Relaxed structures from a DFT study of gaseous RhCp(C2H4)2; name: (cyclopentadienyl)bis(ethylene)rhodium

They can include metastable forms and fragments. An ion may have rearranged or come apart. Learned potentials proposed many of the starting structures.

The neutral form of RhCp(C2H4)2 (9 C, 13 H and 1 Rh atoms, singlet), relaxed in ωB97X-D3(BJ):
23
pbc="F F F"
Rh -0.049 0.059 -0.006
C 0.108 -2.151 0.007
C 1.143 -1.677 -0.875
C 2.024 -0.877 -0.118
C 1.535 -0.848 1.236
C 0.389 -1.694 1.328
H -0.715 -2.805 -0.281
H 1.216 -1.883 -1.942
H 2.902 -0.353 -0.492
H 2.008 -0.322 2.065
H -0.178 -1.923 2.228
C -1.317 0.45 -1.642
C -2.093 0.159 -0.496
H -1.254 1.475 -2.016
H -1.174 -0.317 -2.411
H -2.553 -0.829 -0.384
H -2.629 0.961 0.019
C 0.48 2.097 0.01
C -0.303 1.798 1.149
H 0.052 2.674 -0.814
H 1.567 2.194 0.107
H -1.339 2.142 1.205
H 0.178 1.671 2.125

The cation of RhCp(C2H4)2 (9 C, 13 H and 1 Rh atoms, charge +1, doublet), relaxed in ωB97X-D3(BJ):
23
pbc="F F F"
Rh -0.136 -0.024 0.159
C 0.15 -2.168 -0.061
C 1.148 -1.516 -0.877
C 1.962 -0.736 -0.025
C 1.48 -0.904 1.323
C 0.417 -1.854 1.304
H -0.616 -2.857 -0.418
H 1.246 -1.597 -1.959
H 2.796 -0.106 -0.333
H 1.915 -0.449 2.213
H -0.148 -2.205 2.169
C -1.367 0.146 -1.742
C -2.174 0.406 -0.659
H -0.929 0.953 -2.337
H -1.345 -0.85 -2.192
H -2.799 -0.382 -0.225
H -2.422 1.434 -0.377
C 0.366 2.158 0.018
C -0.111 1.897 1.284
H -0.288 2.569 -0.756
H 1.439 2.239 -0.173
H -1.161 2.074 1.54
H 0.574 1.771 2.126

The anion of RhCp(C2H4)2 (9 C, 13 H and 1 Rh atoms, charge -1, doublet), relaxed in ωB97X-D3(BJ):
23
pbc="F F F"
Rh -0.128 0.196 -0.063
C 0.145 -2.135 -0.235
C 1.318 -1.616 -0.862
C 2.166 -1.099 0.161
C 1.536 -1.308 1.412
C 0.264 -1.909 1.168
H -0.684 -2.638 -0.736
H 1.536 -1.635 -1.931
H 3.128 -0.607 0.002
H 1.904 -0.964 2.381
H -0.461 -2.207 1.929
C -1.509 0.353 -1.72
C -2.15 0.486 -0.455
H -1.34 1.236 -2.35
H -1.588 -0.591 -2.274
H -2.754 -0.343 -0.062
H -2.502 1.475 -0.127
C 0.276 2.236 -0.101
C 0.042 1.886 1.261
H -0.486 2.809 -0.65
H 1.301 2.443 -0.44
H -0.905 2.155 1.746
H 0.892 1.777 1.947
